Relaxed structures from a DFT study of the etch step (*N)2SiF2 + HF(g) + NH3(g) → (*N)SiF3 + *NH + NH3(g) (HF breaking the Si-N back bond, with NH3 as the proton's relay; once the site has reacted with 1 HF) on amorphous Si3N4 with 4.3 F and 4.3 NH per nm²

They can include metastable forms, forms that only their symmetry keeps from distorting, and reference structures, such as a clean host or a free molecule. Many lattices were held, and may come from another functional. Learned potentials proposed many of the starting structures, and made any amorphous part.

A slab (7 F, 23 H, 42 N and 31 Si atoms), relaxed in r2SCAN+rVV10 with the first 39 atoms held:
103
Lattice="10.7284 0 0 0.5929 10.8538 0 0 0 25" pbc="T T F"
H 2.188 4.547 6
H 5.754 2.33 6.18
H 10.494 4.261 6.169
H 3.997 7.335 6.398
H 6.981 8.052 6.418
H 3.483 2.948 6.589
H 6.258 10.457 6.727
H 5.228 4.859 6.786
Si 1.007 4.577 6.898
H 1.956 8.568 7.009
H 10.335 1.802 7.179
N 3.734 6.919 7.282
Si 5.192 1.868 7.478
N 3.711 2.662 7.536
N 8.811 6.255 7.483
H 2.967 10.382 7.474
N 5.474 0.144 7.553
H 8.732 0.884 7.606
H 11.187 8.916 7.608
N 0.959 6.191 7.706
Si 7.428 7.49 7.714
N 8.138 0.096 7.828
Si 4.791 5.75 7.882
Si 2.231 7.385 7.867
N 10.335 8.554 8.019
N 1.193 3.546 8.275
Si 10.277 6.88 8.401
N 3.258 10.443 8.433
Si 10.619 2.415 8.501
N 6.178 6.616 8.522
Si 6.697 0.455 8.707
N 6.376 2.136 8.839
Si 2.889 3.427 8.774
Si 9.291 9.658 8.783
Si 8.696 4.95 8.914
N 7.897 8.588 8.904
N 9.094 3.269 8.985
N 3.942 4.813 9.137
N 2.371 7.853 9.543
Si 2.259 0.787 9.64
N 0.539 1.162 9.594
Si 3.494 9.254 9.638
Si 7.463 3.057 9.806
N 9.801 5.97 9.793
N 7.269 4.757 9.862
N 3.066 2.273 10.006
N 4.996 8.619 9.988
Si 6.646 8.922 10.028
Si 6.427 6.208 10.208
N 9.667 10.447 10.289
N 7.119 10.532 10.352
Si 3.938 5.083 10.834
N 3.448 10.556 10.826
Si 10.495 0.283 10.896
Si 2.01 7.082 11.143
N 7.058 7.593 11.091
N 5.024 6.28 11.239
N 2.326 5.326 11.349
N 7.686 2.554 11.43
Si 10.083 5.777 11.45
Si 8.46 10.306 11.506
Si 3.693 2.445 11.599
N 4.693 3.784 11.607
Si 4.75 7.936 11.626
N 0.998 9.791 11.709
N 10.524 4.113 11.803
N 0.417 7.095 11.751
N 3.084 8.055 12.139
N 4.784 1.256 12.168
N 10.122 1.378 12.161
Si 9.314 2.867 12.193
Si 4.47 10.664 12.236
Si 1.444 4.177 12.389
N 9.012 8.856 12.384
Si 6.457 1.755 12.473
H 5.017 4.07 12.528
N 8.751 6.007 12.513
Si 7.985 7.501 12.498
Si 10.707 8.604 12.488
N 2.305 2.67 12.638
N 5.335 9.235 12.616
N 7.291 0.321 12.859
Si 2.194 9.432 12.914
H 6.234 9.376 13.05
H 10.247 0.989 13.089
H 8.761 5.46 13.366
N 3.185 10.764 13.435
F 6.307 2.704 13.743
F 8.932 3.15 13.717
H 7.704 0.15 13.765
F 1.357 4.825 13.841
F 7.114 7.565 13.84
Si 2.206 1.509 13.922
N 0.931 8.823 13.917
F 0.787 1.57 14.624
H 1.095 8.176 14.688
H 4.78 8.661 14.82
F 3.243 1.91 15.049
N 4.418 8.725 15.77
H 3.1 7.956 15.958
H 4.294 9.713 15.965
F 2.237 7.468 16.065
H 5.132 8.37 16.397

A slab (7 F, 23 H, 42 N and 31 Si atoms), relaxed in r2SCAN+rVV10 with the first 39 atoms held:
103
Lattice="10.7284 0 0 0.5929 10.8538 0 0 0 25" pbc="T T F"
H 2.188 4.547 6
H 5.754 2.33 6.18
H 10.494 4.261 6.169
H 3.997 7.335 6.398
H 6.981 8.052 6.418
H 3.483 2.948 6.589
H 6.258 10.457 6.727
H 5.228 4.859 6.786
Si 1.007 4.577 6.898
H 1.956 8.568 7.009
H 10.335 1.802 7.179
N 3.734 6.919 7.282
Si 5.192 1.868 7.478
N 3.711 2.662 7.536
N 8.811 6.255 7.483
H 2.967 10.382 7.474
N 5.474 0.144 7.553
H 8.732 0.884 7.606
H 11.187 8.916 7.608
N 0.959 6.191 7.706
Si 7.428 7.49 7.714
N 8.138 0.096 7.828
Si 4.791 5.75 7.882
Si 2.231 7.385 7.867
N 10.335 8.554 8.019
N 1.193 3.546 8.275
Si 10.277 6.88 8.401
N 3.258 10.443 8.433
Si 10.619 2.415 8.501
N 6.178 6.616 8.522
Si 6.697 0.455 8.707
N 6.376 2.136 8.839
Si 2.889 3.427 8.774
Si 9.291 9.658 8.783
Si 8.696 4.95 8.914
N 7.897 8.588 8.904
N 9.094 3.269 8.985
N 3.942 4.813 9.137
N 2.371 7.853 9.543
Si 2.255 0.795 9.634
N 0.534 1.16 9.589
Si 3.487 9.253 9.633
Si 7.46 3.06 9.802
N 9.801 5.97 9.795
N 7.269 4.762 9.864
N 3.062 2.276 10.007
N 4.996 8.633 10.005
Si 6.646 8.923 10.02
Si 6.419 6.209 10.212
N 9.667 10.449 10.285
N 7.12 10.529 10.353
Si 3.935 5.071 10.841
N 3.419 10.548 10.812
Si 10.484 0.297 10.897
Si 2.021 7.067 11.148
N 7.036 7.608 11.11
N 5.015 6.282 11.237
N 7.675 2.55 11.421
N 2.322 5.315 11.354
Si 10.095 5.77 11.453
Si 8.466 10.317 11.503
Si 3.645 2.449 11.634
N 4.689 3.772 11.619
Si 4.757 7.944 11.638
N 0.423 7.1 11.745
N 0.995 9.811 11.72
N 10.519 4.109 11.817
N 4.777 1.244 12.123
N 3.087 8.058 12.148
N 10.028 1.354 12.171
Si 9.291 2.876 12.195
Si 4.432 10.683 12.205
Si 6.428 1.749 12.435
Si 1.453 4.123 12.409
N 9.021 8.863 12.375
N 8.76 6.02 12.513
Si 7.992 7.511 12.501
Si 10.713 8.609 12.464
H 4.973 4.067 12.551
N 2.283 2.627 12.663
N 5.314 9.255 12.676
H 6.297 9.488 12.786
N 7.235 0.296 12.862
Si 2.202 9.449 12.908
H 10.553 1.19 13.024
H 8.73 5.438 13.341
N 3.18 10.779 13.412
H 7.84 0.297 13.676
F 6.305 2.659 13.743
F 8.887 3.196 13.71
F 1.358 4.855 13.835
F 7.139 7.585 13.858
N 0.939 8.804 13.914
Si 2.269 1.471 14.203
F 0.756 1.942 14.525
H 1.078 8.061 14.586
H 5.118 9.692 14.627
F 3.642 2.164 14.73
H 5.146 0.217 15.34
N 5.14 10.259 15.505
F 2.238 0.647 15.743
H 4.167 10.644 15.697
H 5.504 9.714 16.281

A slab (7 F, 23 H, 42 N and 31 Si atoms), relaxed in r2SCAN+rVV10 with the first 39 atoms held:
103
Lattice="10.7284 0 0 0.5929 10.8538 0 0 0 25" pbc="T T F"
H 2.188 4.547 6
H 5.754 2.33 6.18
H 10.494 4.261 6.169
H 3.997 7.335 6.398
H 6.981 8.052 6.418
H 3.483 2.948 6.589
H 6.258 10.457 6.727
H 5.228 4.859 6.786
Si 1.007 4.577 6.898
H 1.956 8.568 7.009
H 10.335 1.802 7.179
N 3.734 6.919 7.282
Si 5.192 1.868 7.478
N 3.711 2.662 7.536
N 8.811 6.255 7.483
H 2.967 10.382 7.474
N 5.474 0.144 7.553
H 8.732 0.884 7.606
H 11.187 8.916 7.608
N 0.959 6.191 7.706
Si 7.428 7.49 7.714
N 8.138 0.096 7.828
Si 4.791 5.75 7.882
Si 2.231 7.385 7.867
N 10.335 8.554 8.019
N 1.193 3.546 8.275
Si 10.277 6.88 8.401
N 3.258 10.443 8.433
Si 10.619 2.415 8.501
N 6.178 6.616 8.522
Si 6.697 0.455 8.707
N 6.376 2.136 8.839
Si 2.889 3.427 8.774
Si 9.291 9.658 8.783
Si 8.696 4.95 8.914
N 7.897 8.588 8.904
N 9.094 3.269 8.985
N 3.942 4.813 9.137
N 2.371 7.853 9.543
Si 2.255 0.795 9.636
N 0.535 1.16 9.59
Si 3.487 9.254 9.635
Si 7.458 3.06 9.801
N 9.802 5.97 9.795
N 7.27 4.762 9.863
N 3.065 2.274 10.005
N 4.995 8.631 9.99
Si 6.646 8.926 10.021
Si 6.422 6.21 10.21
N 9.672 10.438 10.286
N 7.124 10.532 10.351
Si 3.935 5.072 10.84
N 3.414 10.551 10.825
Si 10.482 0.3 10.897
Si 2.02 7.064 11.143
N 7.041 7.606 11.105
N 5.018 6.281 11.235
N 2.321 5.313 11.35
N 7.669 2.553 11.42
Si 10.094 5.774 11.453
Si 8.467 10.318 11.506
Si 3.652 2.446 11.63
N 4.688 3.774 11.618
Si 4.761 7.942 11.628
N 0.423 7.105 11.742
N 0.998 9.827 11.742
N 10.516 4.111 11.817
N 4.782 1.245 12.12
N 3.09 8.053 12.141
N 10.014 1.357 12.161
Si 9.284 2.88 12.191
Si 4.452 10.678 12.204
Si 6.43 1.75 12.44
Si 1.451 4.119 12.402
N 9.024 8.865 12.382
H 4.98 4.066 12.548
N 8.761 6.025 12.515
Si 7.992 7.515 12.5
Si 10.716 8.611 12.471
N 5.322 9.251 12.636
N 2.283 2.619 12.651
N 7.237 0.298 12.864
Si 2.212 9.435 12.907
H 6.287 9.465 12.857
H 10.52 1.187 13.023
H 8.72 5.435 13.337
N 3.214 10.757 13.465
H 7.826 0.288 13.689
F 6.301 2.668 13.739
F 8.874 3.206 13.702
F 1.37 4.85 13.829
F 7.137 7.593 13.856
N 0.955 8.784 13.918
Si 2.216 1.509 14.209
F 0.687 2.029 14.425
H 1.099 8.018 14.564
F 3.628 2.151 14.725
H 4.177 10.297 14.737
H 5.607 9.537 15.36
H 4.717 0.328 15.609
N 4.903 10.245 15.555
F 2.074 0.768 15.721
H 4.392 10.067 16.416

A slab (7 F, 23 H, 42 N and 31 Si atoms), relaxed in r2SCAN+rVV10 with the first 39 atoms held:
103
Lattice="10.7284 0 0 0.5929 10.8538 0 0 0 25" pbc="T T F"
H 2.188 4.547 6
H 5.754 2.33 6.18
H 10.494 4.261 6.169
H 3.997 7.335 6.398
H 6.981 8.052 6.418
H 3.483 2.948 6.589
H 6.258 10.457 6.727
H 5.228 4.859 6.786
Si 1.007 4.577 6.898
H 1.956 8.568 7.009
H 10.335 1.802 7.179
N 3.734 6.919 7.282
Si 5.192 1.868 7.478
N 3.711 2.662 7.536
N 8.811 6.255 7.483
H 2.967 10.382 7.474
N 5.474 0.144 7.553
H 8.732 0.884 7.606
H 11.187 8.916 7.608
N 0.959 6.191 7.706
Si 7.428 7.49 7.714
N 8.138 0.096 7.828
Si 4.791 5.75 7.882
Si 2.231 7.385 7.867
N 10.335 8.554 8.019
N 1.193 3.546 8.275
Si 10.277 6.88 8.401
N 3.258 10.443 8.433
Si 10.619 2.415 8.501
N 6.178 6.616 8.522
Si 6.697 0.455 8.707
N 6.376 2.136 8.839
Si 2.889 3.427 8.774
Si 9.291 9.658 8.783
Si 8.696 4.95 8.914
N 7.897 8.588 8.904
N 9.094 3.269 8.985
N 3.942 4.813 9.137
N 2.371 7.853 9.543
N 0.528 1.141 9.587
Si 3.493 9.261 9.642
Si 2.246 0.789 9.658
Si 7.471 3.048 9.802
N 9.796 5.966 9.781
N 7.271 4.744 9.861
N 4.996 8.632 10.009
N 3.011 2.298 10.064
Si 6.66 8.911 10.053
Si 6.447 6.2 10.2
N 9.674 10.432 10.317
N 7.125 10.532 10.346
Si 3.958 5.087 10.823
Si 10.506 0.274 10.924
N 3.414 10.552 10.858
N 7.137 7.546 11.038
Si 1.978 7.069 11.094
N 5.045 6.281 11.234
N 2.323 5.343 11.281
N 7.708 2.521 11.417
Si 10.04 5.786 11.436
Si 8.449 10.317 11.526
Si 3.694 2.468 11.649
N 4.736 3.782 11.568
Si 4.707 7.922 11.613
N 11.113 7.1 11.705
N 10.51 4.12 11.757
N 0.987 9.783 11.774
N 3.054 7.963 12.127
N 4.768 1.25 12.187
N 10.204 1.406 12.177
Si 9.33 2.853 12.188
Si 4.487 10.625 12.245
Si 1.415 4.284 12.326
N 8.975 8.866 12.436
Si 6.459 1.756 12.472
H 5.102 4.088 12.466
N 8.747 6.018 12.534
Si 7.945 7.502 12.506
Si 10.67 8.585 12.487
N 5.457 9.202 12.509
N 2.408 2.918 12.779
N 7.386 0.403 12.878
Si 2.199 9.31 12.918
H 10.433 1.053 13.1
H 8.737 5.436 13.362
H 5.565 9.114 13.527
N 3.26 10.519 13.479
F 6.282 2.755 13.708
F 8.952 3.184 13.705
F 1.21 5.027 13.742
H 7.927 10.75 13.749
F 7.072 7.497 13.852
N 0.928 8.682 13.928
H 3.588 10.445 14.436
Si 2.578 2.709 14.464
H 1.054 7.883 14.538
F 3.699 1.685 14.904
F 1.216 2.238 15.102
F 3.037 4.011 15.226
N 5.719 9.676 15.595
H 6.58 9.147 15.692
H 5.906 10.626 15.905
H 5.072 9.278 16.269

A slab (7 F, 23 H, 42 N and 31 Si atoms), relaxed in r2SCAN+rVV10 with the first 39 atoms held:
103
Lattice="10.7284 0 0 0.5929 10.8538 0 0 0 25" pbc="T T F"
H 2.188 4.547 6
H 5.754 2.33 6.18
H 10.494 4.261 6.169
H 3.997 7.335 6.398
H 6.981 8.052 6.418
H 3.483 2.948 6.589
H 6.258 10.457 6.727
H 5.228 4.859 6.786
Si 1.007 4.577 6.898
H 1.956 8.568 7.009
H 10.335 1.802 7.179
N 3.734 6.919 7.282
Si 5.192 1.868 7.478
N 3.711 2.662 7.536
N 8.811 6.255 7.483
H 2.967 10.382 7.474
N 5.474 0.144 7.553
H 8.732 0.884 7.606
H 11.187 8.916 7.608
N 0.959 6.191 7.706
Si 7.428 7.49 7.714
N 8.138 0.096 7.828
Si 4.791 5.75 7.882
Si 2.231 7.385 7.867
N 10.335 8.554 8.019
N 1.193 3.546 8.275
Si 10.277 6.88 8.401
N 3.258 10.443 8.433
Si 10.619 2.415 8.501
N 6.178 6.616 8.522
Si 6.697 0.455 8.707
N 6.376 2.136 8.839
Si 2.889 3.427 8.774
Si 9.291 9.658 8.783
Si 8.696 4.95 8.914
N 7.897 8.588 8.904
N 9.094 3.269 8.985
N 3.942 4.813 9.137
N 2.371 7.853 9.543
Si 2.255 0.788 9.64
N 0.535 1.156 9.598
Si 3.494 9.26 9.639
Si 7.465 3.053 9.802
N 9.805 5.965 9.793
N 7.267 4.752 9.86
N 3.065 2.271 10.001
N 4.999 8.635 10.024
Si 6.662 8.91 10.048
Si 6.436 6.207 10.208
N 9.679 10.422 10.313
N 7.126 10.529 10.351
Si 3.937 5.095 10.83
N 3.446 10.559 10.822
Si 10.509 0.274 10.921
Si 1.978 7.086 11.135
N 7.117 7.56 11.054
N 2.318 5.33 11.341
N 5.027 6.29 11.252
N 7.691 2.543 11.421
Si 10.059 5.788 11.456
Si 8.453 10.316 11.526
Si 3.699 2.44 11.59
N 4.69 3.788 11.586
Si 4.692 7.944 11.626
N 10.515 4.124 11.81
N 0.39 7.108 11.755
N 1.002 9.799 11.783
N 3.044 8.024 12.149
N 4.793 1.256 12.162
N 10.171 1.403 12.166
Si 9.315 2.862 12.193
Si 4.486 10.654 12.221
Si 1.439 4.165 12.358
N 8.978 8.868 12.44
Si 6.469 1.764 12.478
H 5.06 4.042 12.495
N 8.742 6.018 12.532
Si 7.947 7.507 12.512
Si 10.683 8.614 12.513
N 2.309 2.676 12.626
N 5.388 9.221 12.581
N 7.4 0.411 12.878
Si 2.213 9.396 12.999
H 10.132 0.956 13.077
H 8.734 5.444 13.366
N 3.212 10.765 13.43
H 5.36 9.063 13.589
F 6.271 2.763 13.71
F 8.918 3.167 13.711
F 1.395 4.835 13.826
F 7.036 7.479 13.833
H 7.949 10.763 13.753
Si 2.222 1.503 13.911
H 4.898 5.872 14.015
N 0.907 8.793 13.959
H 3.332 5.487 14.374
F 0.815 1.571 14.632
N 4.16 5.979 14.705
H 1.027 8.123 14.706
H 3.851 7.383 14.864
F 3.648 8.395 14.935
F 3.267 1.971 15.01
H 4.472 5.522 15.556

A slab (7 F, 23 H, 42 N and 31 Si atoms), relaxed in r2SCAN+rVV10 with the first 39 atoms held:
103
Lattice="10.7284 0 0 0.5929 10.8538 0 0 0 25" pbc="T T F"
H 2.188 4.547 6
H 5.754 2.33 6.18
H 10.494 4.261 6.169
H 3.997 7.335 6.398
H 6.981 8.052 6.418
H 3.483 2.948 6.589
H 6.258 10.457 6.727
H 5.228 4.859 6.786
Si 1.007 4.577 6.898
H 1.956 8.568 7.009
H 10.335 1.802 7.179
N 3.734 6.919 7.282
Si 5.192 1.868 7.478
N 3.711 2.662 7.536
N 8.811 6.255 7.483
H 2.967 10.382 7.474
N 5.474 0.144 7.553
H 8.732 0.884 7.606
H 11.187 8.916 7.608
N 0.959 6.191 7.706
Si 7.428 7.49 7.714
N 8.138 0.096 7.828
Si 4.791 5.75 7.882
Si 2.231 7.385 7.867
N 10.335 8.554 8.019
N 1.193 3.546 8.275
Si 10.277 6.88 8.401
N 3.258 10.443 8.433
Si 10.619 2.415 8.501
N 6.178 6.616 8.522
Si 6.697 0.455 8.707
N 6.376 2.136 8.839
Si 2.889 3.427 8.774
Si 9.291 9.658 8.783
Si 8.696 4.95 8.914
N 7.897 8.588 8.904
N 9.094 3.269 8.985
N 3.942 4.813 9.137
N 2.371 7.853 9.543
Si 2.259 0.789 9.64
N 0.539 1.159 9.596
Si 3.496 9.257 9.639
Si 7.463 3.055 9.803
N 9.804 5.967 9.792
N 7.268 4.753 9.86
N 3.067 2.272 10.006
N 5.001 8.64 10.028
Si 6.662 8.909 10.047
Si 6.435 6.208 10.209
N 9.675 10.433 10.308
N 7.123 10.528 10.35
Si 3.937 5.091 10.833
N 3.442 10.557 10.825
Si 10.501 0.289 10.91
Si 1.983 7.075 11.131
N 7.113 7.563 11.06
N 5.023 6.291 11.234
N 2.315 5.326 11.337
N 7.689 2.548 11.425
Si 10.059 5.789 11.455
Si 8.452 10.318 11.521
Si 3.7 2.444 11.597
N 4.686 3.792 11.608
Si 4.7 7.935 11.631
N 0.394 7.109 11.749
N 10.516 4.126 11.803
N 0.986 9.813 11.779
N 3.046 8.027 12.134
N 4.792 1.254 12.167
N 10.173 1.414 12.162
Si 9.315 2.873 12.19
Si 4.495 10.648 12.217
Si 1.437 4.179 12.374
N 8.985 8.872 12.43
Si 6.469 1.769 12.483
H 5.019 4.075 12.526
N 8.747 6.025 12.534
Si 7.948 7.512 12.518
Si 10.685 8.611 12.501
N 2.304 2.675 12.635
N 5.385 9.215 12.592
N 7.405 0.413 12.876
Si 2.214 9.395 12.944
H 10.075 0.945 13.056
H 8.72 5.443 13.362
N 3.208 10.752 13.424
H 5.332 9.037 13.598
F 6.276 2.745 13.73
F 8.925 3.165 13.712
H 7.914 10.742 13.735
F 1.359 4.833 13.833
Si 2.199 1.492 13.887
F 7.073 7.52 13.853
N 0.937 8.767 13.951
F 0.793 1.508 14.629
H 1.117 7.976 14.56
F 3.794 8.384 15.009
F 3.208 1.898 15.054
H 3.398 9.047 15.672
H 1.785 10.168 16.132
H 2.591 0.069 16.534
N 2.706 10.026 16.54
H 2.583 9.741 17.505

A slab (7 F, 23 H, 42 N and 31 Si atoms), relaxed in r2SCAN+rVV10 with the first 39 atoms held:
103
Lattice="10.7284 0 0 0.5929 10.8538 0 0 0 25" pbc="T T F"
H 2.188 4.547 6
H 5.754 2.33 6.18
H 10.494 4.261 6.169
H 3.997 7.335 6.398
H 6.981 8.052 6.418
H 3.483 2.948 6.589
H 6.258 10.457 6.727
H 5.228 4.859 6.786
Si 1.007 4.577 6.898
H 1.956 8.568 7.009
H 10.335 1.802 7.179
N 3.734 6.919 7.282
Si 5.192 1.868 7.478
N 3.711 2.662 7.536
N 8.811 6.255 7.483
H 2.967 10.382 7.474
N 5.474 0.144 7.553
H 8.732 0.884 7.606
H 11.187 8.916 7.608
N 0.959 6.191 7.706
Si 7.428 7.49 7.714
N 8.138 0.096 7.828
Si 4.791 5.75 7.882
Si 2.231 7.385 7.867
N 10.335 8.554 8.019
N 1.193 3.546 8.275
Si 10.277 6.88 8.401
N 3.258 10.443 8.433
Si 10.619 2.415 8.501
N 6.178 6.616 8.522
Si 6.697 0.455 8.707
N 6.376 2.136 8.839
Si 2.889 3.427 8.774
Si 9.291 9.658 8.783
Si 8.696 4.95 8.914
N 7.897 8.588 8.904
N 9.094 3.269 8.985
N 3.942 4.813 9.137
N 2.371 7.853 9.543
Si 2.257 0.785 9.645
N 0.538 1.163 9.6
Si 3.5 9.254 9.634
Si 7.463 3.057 9.807
N 7.265 4.754 9.85
N 9.807 5.964 9.792
N 3.066 2.27 10.005
N 4.998 8.627 10.017
Si 6.659 8.91 10.048
Si 6.436 6.205 10.204
N 9.664 10.435 10.301
N 7.115 10.53 10.347
Si 3.944 5.084 10.832
N 3.447 10.55 10.83
Si 10.484 0.294 10.902
Si 1.997 7.064 11.132
N 7.109 7.558 11.059
N 5.028 6.283 11.239
N 2.325 5.315 11.34
N 7.689 2.582 11.435
Si 10.069 5.776 11.452
Si 8.441 10.306 11.523
Si 3.711 2.439 11.59
N 4.697 3.785 11.599
Si 4.714 7.927 11.626
N 0.985 9.804 11.738
N 10.526 4.114 11.804
N 0.411 7.091 11.75
N 3.058 8.023 12.148
N 4.8 1.255 12.161
N 10.164 1.402 12.174
Si 9.314 2.87 12.192
Si 4.516 10.648 12.216
Si 1.446 4.166 12.375
N 9.005 8.85 12.4
Si 6.485 1.745 12.488
H 5.053 4.06 12.51
N 8.754 6.012 12.527
Si 7.964 7.502 12.505
Si 10.693 8.599 12.474
N 5.408 9.219 12.548
N 2.317 2.663 12.635
N 7.364 0.362 12.856
Si 2.207 9.418 12.896
H 10.024 0.92 13.06
H 8.729 5.435 13.359
N 3.218 10.732 13.43
H 5.661 9.136 13.529
F 6.292 2.718 13.74
F 8.936 3.153 13.721
H 7.832 0.204 13.77
F 1.374 4.82 13.836
F 7.081 7.52 13.839
Si 2.219 1.478 13.884
N 0.947 8.783 13.923
H 1.107 8.014 14.564
F 0.845 1.554 14.666
F 3.309 1.876 15.003
F 5.32 0.116 15.167
H 4.665 0.782 15.228
H 10.312 10.226 15.155
N 8.941 0.023 15.257
H 9.307 0.876 15.666
H 8.88 10.479 15.923

A slab (7 F, 23 H, 42 N and 31 Si atoms), relaxed in r2SCAN+rVV10 with the first 39 atoms held:
103
Lattice="10.7284 0 0 0.5929 10.8538 0 0 0 25" pbc="T T F"
H 2.188 4.547 6
H 5.754 2.33 6.18
H 10.494 4.261 6.169
H 3.997 7.335 6.398
H 6.981 8.052 6.418
H 3.483 2.948 6.589
H 6.258 10.457 6.727
H 5.228 4.859 6.786
Si 1.007 4.577 6.898
H 1.956 8.568 7.009
H 10.335 1.802 7.179
N 3.734 6.919 7.282
Si 5.192 1.868 7.478
N 3.711 2.662 7.536
N 8.811 6.255 7.483
H 2.967 10.382 7.474
N 5.474 0.144 7.553
H 8.732 0.884 7.606
H 11.187 8.916 7.608
N 0.959 6.191 7.706
Si 7.428 7.49 7.714
N 8.138 0.096 7.828
Si 4.791 5.75 7.882
Si 2.231 7.385 7.867
N 10.335 8.554 8.019
N 1.193 3.546 8.275
Si 10.277 6.88 8.401
N 3.258 10.443 8.433
Si 10.619 2.415 8.501
N 6.178 6.616 8.522
Si 6.697 0.455 8.707
N 6.376 2.136 8.839
Si 2.889 3.427 8.774
Si 9.291 9.658 8.783
Si 8.696 4.95 8.914
N 7.897 8.588 8.904
N 9.094 3.269 8.985
N 3.942 4.813 9.137
N 2.371 7.853 9.543
Si 2.26 0.789 9.641
N 0.541 1.161 9.59
Si 3.495 9.256 9.633
Si 7.466 3.052 9.803
N 9.803 5.966 9.794
N 7.267 4.75 9.857
N 3.07 2.271 10.005
N 4.998 8.631 10.012
Si 6.66 8.91 10.046
Si 6.435 6.201 10.204
N 9.661 10.448 10.299
N 7.116 10.53 10.348
Si 3.936 5.087 10.833
N 3.451 10.555 10.827
Si 10.494 0.289 10.894
Si 1.987 7.073 11.142
N 7.11 7.555 11.054
N 5.024 6.286 11.236
N 2.319 5.322 11.344
N 7.692 2.549 11.425
Si 10.068 5.782 11.457
Si 8.446 10.32 11.517
Si 3.7 2.442 11.598
N 4.689 3.789 11.606
Si 4.705 7.931 11.613
N 0.998 9.79 11.697
N 10.521 4.117 11.806
N 0.398 7.105 11.753
N 4.798 1.258 12.167
N 10.169 1.396 12.161
Si 9.32 2.863 12.196
N 3.059 8.029 12.158
Si 4.506 10.655 12.213
Si 1.442 4.164 12.383
N 8.986 8.871 12.409
Si 6.474 1.772 12.486
H 5.025 4.068 12.524
N 8.748 6.016 12.532
Si 7.963 7.506 12.5
Si 10.687 8.619 12.486
N 5.416 9.225 12.535
N 2.307 2.655 12.633
N 7.385 0.4 12.87
Si 2.188 9.436 12.904
H 10.136 0.944 13.07
H 8.78 5.479 13.392
N 3.233 10.729 13.443
H 5.646 9.098 13.515
F 6.282 2.744 13.735
F 8.929 3.15 13.716
F 1.375 4.815 13.837
F 7.067 7.533 13.834
H 8.039 10.809 13.774
Si 2.228 1.488 13.915
N 0.919 8.849 13.912
F 0.821 1.526 14.635
H 1 8.237 14.724
H 4.228 7.582 14.896
F 3.282 1.905 15.021
H 3.975 9.102 15.47
N 3.956 8.115 15.715
H 2.514 7.667 16.137
F 1.577 7.408 16.308
H 4.654 7.954 16.433

A slab (7 F, 20 H, 41 N and 31 Si atoms), relaxed in r2SCAN+rVV10 with the first 39 atoms held:
99
Lattice="10.7284 0 0 0.5929 10.8538 0 0 0 25" pbc="T T F"
H 2.188 4.547 6
H 5.754 2.33 6.18
H 10.494 4.261 6.169
H 3.997 7.335 6.398
H 6.981 8.052 6.418
H 3.483 2.948 6.589
H 6.258 10.457 6.727
H 5.228 4.859 6.786
Si 1.007 4.577 6.898
H 1.956 8.568 7.009
H 10.335 1.802 7.179
N 3.734 6.919 7.282
Si 5.192 1.868 7.478
N 3.711 2.662 7.536
N 8.811 6.255 7.483
H 2.967 10.382 7.474
N 5.474 0.144 7.553
H 8.732 0.884 7.606
H 11.187 8.916 7.608
N 0.959 6.191 7.706
Si 7.428 7.49 7.714
N 8.138 0.096 7.828
Si 4.791 5.75 7.882
Si 2.231 7.385 7.867
N 10.335 8.554 8.019
N 1.193 3.546 8.275
Si 10.277 6.88 8.401
N 3.258 10.443 8.433
Si 10.619 2.415 8.501
N 6.178 6.616 8.522
Si 6.697 0.455 8.707
N 6.376 2.136 8.839
Si 2.889 3.427 8.774
Si 9.291 9.658 8.783
Si 8.696 4.95 8.914
N 7.897 8.588 8.904
N 9.094 3.269 8.985
N 3.942 4.813 9.137
N 2.371 7.853 9.543
N 0.53 1.142 9.594
Si 3.491 9.259 9.639
Si 2.247 0.786 9.655
Si 7.465 3.051 9.803
N 9.793 5.971 9.787
N 7.272 4.747 9.858
N 3.043 2.276 10.025
N 4.994 8.63 10
Si 6.658 8.915 10.05
Si 6.446 6.199 10.201
N 9.667 10.428 10.318
N 7.118 10.537 10.352
Si 3.947 5.077 10.826
Si 10.489 0.28 10.924
N 3.42 10.549 10.863
N 7.119 7.556 11.048
Si 1.974 7.057 11.091
N 5.041 6.269 11.231
N 2.307 5.336 11.271
N 7.684 2.538 11.423
Si 10.031 5.796 11.448
Si 8.44 10.315 11.536
Si 3.669 2.452 11.625
N 4.712 3.771 11.582
Si 4.713 7.909 11.595
N 11.115 7.106 11.717
N 10.485 4.139 11.789
N 0.997 9.795 11.776
N 3.062 7.957 12.118
N 4.744 1.253 12.212
N 10.112 1.385 12.183
Si 9.297 2.865 12.195
Si 4.487 10.628 12.249
Si 1.405 4.249 12.32
N 8.984 8.869 12.434
Si 6.437 1.757 12.48
H 5.061 4.067 12.49
N 8.737 6.034 12.543
Si 7.941 7.517 12.515
Si 10.673 8.596 12.491
N 5.436 9.201 12.498
N 2.285 2.796 12.605
N 7.295 0.356 12.875
Si 2.209 9.281 12.902
H 10.646 1.208 13.029
H 8.722 5.448 13.368
H 5.634 9.059 13.484
N 3.293 10.456 13.543
H 2.483 2.75 13.603
F 6.285 2.739 13.727
F 8.922 3.193 13.714
H 7.639 0.124 13.794
F 1.348 4.93 13.774
F 7.047 7.53 13.843
N 0.939 8.699 13.928
H 1.053 7.924 14.571
Si 2.369 0.381 14.982
F 0.943 1.068 14.985
F 3.411 1.546 15.218
F 3.01 10.295 16.239
